Relaxed crystal structures

Pt3Be2Pb (P6/mmm), relaxed in PBE:
{"group": "P6/mmm", "cell": {"a": 5.546, "c": 3.527}, "sites": [["Pb", "1a", 0, 0, 0], ["Pt", "3g", 0.5, 0, 0.5], ["Be", "2c", "1/3", "2/3", 0]]}

LaPt3Ge2 (P6/mmm), relaxed in r2SCAN:
{"group": "P6/mmm", "cell": {"a": 5.717, "c": 3.958}, "sites": [["La", "1a", 0, 0, 0], ["Pt", "3g", 0.5, 0, 0.5], ["Ge", "2c", "1/3", "2/3", 0]]}
